Relaxed surfaces of NbPd3 (Pmmn)

Miller indices refer to the conventional cell with roughly a = 5.5 Å, b = 13.7 Å, c = 4.9 Å. A slab's termination, or an adsorbate's site, needn't be the most stable one. Unless it was free, the lattice is the bulk crystal's, which may come from another functional.

A (010) slab (6 Nb and 18 Pd atoms), relaxed in r2SCAN:
24
Lattice="4.8675 0 0 0 5.5118 0 0 0 26.1865" pbc="T T F"
Pd 1.647 1.378 7.347
Pd 4.129 0.017 7.406
Pd 4.129 2.739 7.406
Nb 1.632 4.134 7.592
Nb 0.092 1.378 9.57
Pd 2.482 0.015 9.691
Pd 2.482 2.741 9.691
Pd 0.105 4.134 9.707
Pd 1.644 1.378 11.947
Pd 4.075 0.011 11.959
Pd 4.075 2.745 11.959
Nb 1.643 4.134 11.957
Nb 3.225 1.378 14.229
Pd 0.793 2.767 14.228
Pd 3.224 4.134 14.239
Pd 0.793 5.501 14.228
Pd 4.762 1.378 16.479
Pd 2.386 2.771 16.496
Pd 2.386 5.497 16.496
Nb 4.776 4.134 16.617
Nb 3.236 1.378 18.595
Pd 0.739 2.773 18.781
Pd 3.22 4.134 18.84
Pd 0.739 5.495 18.781

A (011) slab (18 Nb and 54 Pd atoms), relaxed in r2SCAN:
72
Lattice="5.5118 0 0 0 14.5082 0 0 0 27.8104" pbc="T T F"
Pd 0.014 11.614 7.578
Pd 2.742 11.614 7.578
Pd 4.134 6.397 8.105
Pd 2.772 8.783 8.134
Pd 5.495 8.783 8.134
Pd 4.134 1.46 8.218
Pd 2.778 3.925 8.217
Pd 5.49 3.925 8.217
Nb 1.378 1.684 8.395
Nb 1.378 6.435 8.365
Pd 1.378 13.654 8.696
Nb 4.134 13.33 9.048
Pd 4.134 10.639 9.673
Nb 1.378 10.674 9.66
Nb 4.134 7.989 10.33
Nb 4.134 3.109 10.409
Pd 1.378 8.058 10.396
Pd 0.016 0.738 10.517
Pd 2.74 0.738 10.517
Pd 1.378 3.184 10.509
Pd 2.769 5.591 10.473
Pd 5.499 5.591 10.473
Pd 0.017 12.566 11.203
Pd 2.739 12.566 11.203
Pd 2.762 9.909 11.987
Pd 5.505 9.909 11.987
Pd 4.134 4.789 12.746
Pd 2.773 7.225 12.719
Pd 5.495 7.225 12.719
Pd 0.004 2.368 12.78
Pd 2.752 2.368 12.78
Nb 1.378 4.834 12.793
Nb 1.378 14.446 12.829
Pd 4.134 14.406 12.847
Pd 1.378 11.774 13.542
Nb 4.134 11.784 13.544
Nb 1.378 9.067 14.267
Pd 4.134 9.077 14.268
Nb 4.134 1.509 15.017
Pd 2.76 3.975 15.03
Pd 5.508 3.975 15.03
Pd 1.378 6.446 14.964
Nb 4.134 6.405 14.982
Pd 1.378 1.554 15.064
Pd 0.017 13.626 15.092
Pd 2.739 13.626 15.092
Pd 0.006 10.942 15.824
Pd 2.749 10.942 15.824
Pd 2.773 8.286 16.608
Pd 5.495 8.286 16.608
Pd 0.013 0.752 17.337
Pd 2.743 0.752 17.337
Pd 4.134 3.159 17.301
Pd 2.772 5.605 17.293
Pd 5.496 5.605 17.293
Nb 1.378 3.234 17.401
Pd 4.134 12.793 17.414
Nb 1.378 12.863 17.481
Pd 1.378 10.212 18.137
Nb 4.134 10.178 18.15
Nb 1.378 7.522 18.762
Pd 4.134 7.197 19.114
Nb 4.134 4.659 19.416
Nb 4.134 14.416 19.445
Pd 0.022 2.418 19.593
Pd 2.734 2.418 19.593
Pd 1.378 4.883 19.592
Pd 0.016 12.068 19.677
Pd 2.739 12.068 19.677
Pd 1.378 14.454 19.705
Pd 2.77 9.237 20.232
Pd 5.498 9.237 20.232

A (001) slab (18 Nb and 54 Pd atoms), relaxed in r2SCAN:
72
Lattice="5.5118 0 0 0 13.6673 0 0 0 29.5007" pbc="T T F"
Pd 2.772 10.251 7.509
Pd 5.496 10.251 7.509
Pd 4.134 7.966 8.228
Pd 4.134 12.535 8.228
Nb 1.378 8.058 8.458
Nb 1.378 12.443 8.458
Pd 2.761 1.148 9.131
Pd 5.507 1.148 9.131
Pd 2.761 5.686 9.131
Pd 5.507 5.686 9.131
Pd 4.134 3.417 9.819
Nb 4.134 10.251 9.781
Nb 1.378 3.417 9.928
Pd 1.378 10.251 9.883
Pd 2.771 7.973 10.72
Pd 5.497 7.973 10.72
Pd 2.771 12.528 10.72
Pd 5.497 12.528 10.72
Pd 1.378 1.142 11.528
Nb 4.134 1.191 11.467
Nb 4.134 5.642 11.467
Pd 1.378 5.692 11.528
Pd 0.01 3.417 12.31
Pd 2.746 3.417 12.31
Pd 2.773 10.251 12.326
Pd 5.495 10.251 12.326
Nb 1.378 8.005 13.147
Pd 4.134 7.98 13.134
Nb 1.378 12.496 13.147
Pd 4.134 12.521 13.134
Pd 0.005 1.133 13.939
Pd 2.751 1.133 13.939
Pd 0.005 5.7 13.939
Pd 2.751 5.7 13.939
Pd 1.378 10.251 14.693
Nb 4.134 10.251 14.736
Nb 1.378 3.417 14.765
Pd 4.134 3.417 14.808
Pd 2.761 7.967 15.561
Pd 5.507 7.967 15.561
Pd 2.761 12.534 15.561
Pd 5.507 12.534 15.561
Pd 1.378 1.146 16.366
Nb 4.134 1.171 16.354
Pd 1.378 5.688 16.366
Nb 4.134 5.662 16.354
Pd 0.017 3.417 17.175
Pd 2.739 3.417 17.175
Pd 2.765 10.251 17.191
Pd 5.502 10.251 17.191
Nb 1.378 8.025 18.033
Pd 4.134 7.975 17.973
Nb 1.378 12.476 18.033
Pd 4.134 12.526 17.973
Pd 0.015 1.139 18.78
Pd 2.741 1.139 18.78
Pd 0.015 5.695 18.78
Pd 2.741 5.695 18.78
Pd 4.134 3.417 19.617
Nb 4.134 10.251 19.573
Nb 1.378 3.417 19.719
Pd 1.378 10.251 19.681
Pd 0.005 7.981 20.369
Pd 2.751 7.981 20.369
Pd 0.005 12.52 20.369
Pd 2.751 12.52 20.369
Nb 4.134 1.224 21.042
Nb 4.134 5.609 21.042
Pd 1.378 1.132 21.272
Pd 1.378 5.702 21.272
Pd 0.016 3.417 21.991
Pd 2.74 3.417 21.991

A (021) slab (18 Nb and 54 Pd atoms), relaxed in r2SCAN:
72
Lattice="5.5118 0 0 0 16.78 0 0 0 26.6183" pbc="T T F"
Pd 1.378 0.117 7.395
Pd 4.134 2.735 7.437
Nb 4.134 0.104 7.61
Nb 1.378 2.711 7.608
Pd 2.771 5.037 8.071
Pd 5.497 5.037 8.071
Pd 4.134 7.44 8.626
Nb 1.378 7.406 8.878
Pd 2.776 9.721 9.292
Pd 5.492 9.721 9.292
Pd 0.008 15.355 9.323
Pd 2.748 15.355 9.323
Pd 0.015 1.375 9.45
Pd 2.741 1.375 9.45
Pd 2.758 12.55 9.437
Pd 5.51 12.55 9.437
Nb 4.134 3.709 9.993
Pd 1.378 3.723 10.05
Pd 2.767 6.04 10.689
Pd 5.501 6.04 10.689
Nb 4.134 8.391 11.215
Pd 1.378 8.418 11.278
Nb 1.378 11.134 11.273
Pd 4.134 11.108 11.267
Nb 4.134 13.918 11.298
Pd 1.378 13.973 11.291
Nb 1.378 16.666 11.398
Pd 4.134 16.663 11.401
Pd 0.004 2.289 12.016
Pd 2.752 2.289 12.016
Pd 4.134 4.637 12.653
Nb 1.378 4.654 12.703
Pd 2.769 6.985 13.29
Pd 5.498 6.985 13.29
Pd 2.765 9.76 13.323
Pd 5.503 9.76 13.323
Pd 0.009 12.504 13.295
Pd 2.747 12.504 13.295
Pd 0.014 15.279 13.329
Pd 2.742 15.279 13.329
Nb 4.134 0.831 13.916
Pd 1.378 0.847 13.965
Pd 2.76 3.195 14.603
Pd 5.508 3.195 14.603
Pd 1.378 5.601 15.217
Nb 4.134 5.598 15.22
Nb 1.378 8.346 15.32
Pd 4.134 8.292 15.327
Nb 4.134 11.131 15.345
Pd 4.134 13.846 15.34
Pd 1.378 11.156 15.351
Nb 1.378 13.873 15.404
Pd 0.011 16.224 15.929
Pd 2.745 16.224 15.929
Nb 1.378 1.776 16.625
Pd 4.134 1.762 16.568
Pd 2.771 4.11 17.169
Pd 5.497 4.11 17.169
Pd 0.002 9.714 17.182
Pd 2.754 9.714 17.182
Pd 2.764 6.909 17.296
Pd 5.504 6.909 17.296
Pd 0.02 12.543 17.326
Pd 2.736 12.543 17.326
Nb 4.134 14.859 17.74
Pd 1.378 14.825 17.992
Pd 0.015 0.447 18.548
Pd 2.741 0.447 18.548
Nb 4.134 2.773 19.01
Nb 1.378 5.38 19.009
Pd 1.378 2.749 19.181
Pd 4.134 5.368 19.223
